Relaxed structures from a DFT study of gaseous TeOF3; name: trifluorooxotellurium

They can include metastable forms and fragments. An ion may have rearranged or come apart. Learned potentials proposed many of the starting structures.

The neutral form of TeOF3 (3 F, 1 O and 1 Te atoms, doublet), relaxed in ωB97X-D3(BJ):
5
pbc="F F F"
Te -0.387 -0.313 -0.361
O 0.445 1.398 -0.467
F 0.25 -0.986 1.243
F 1.306 -0.816 -1.109
F -1.614 0.717 0.694

The cation of TeOF3 (3 F, 1 O and 1 Te atoms, charge +1, triplet), relaxed in ωB97X-D3(BJ):
5
pbc="F F F"
Te -0.324 -0.526 -0.257
O 0.115 1.76 -1.603
F -0.354 -1.809 1.033
F 1.452 -0.205 -0.046
F -0.889 0.78 0.873

The anion of TeOF3 (3 F, 1 O and 1 Te atoms, charge -1, singlet), relaxed in ωB97X-D3(BJ):
5
pbc="F F F"
Te -0.283 -0.078 -0.391
O 0.534 1.494 -0.412
F 0.32 -0.854 1.248
F 1.263 -1.098 -1.176
F -1.834 0.536 0.731
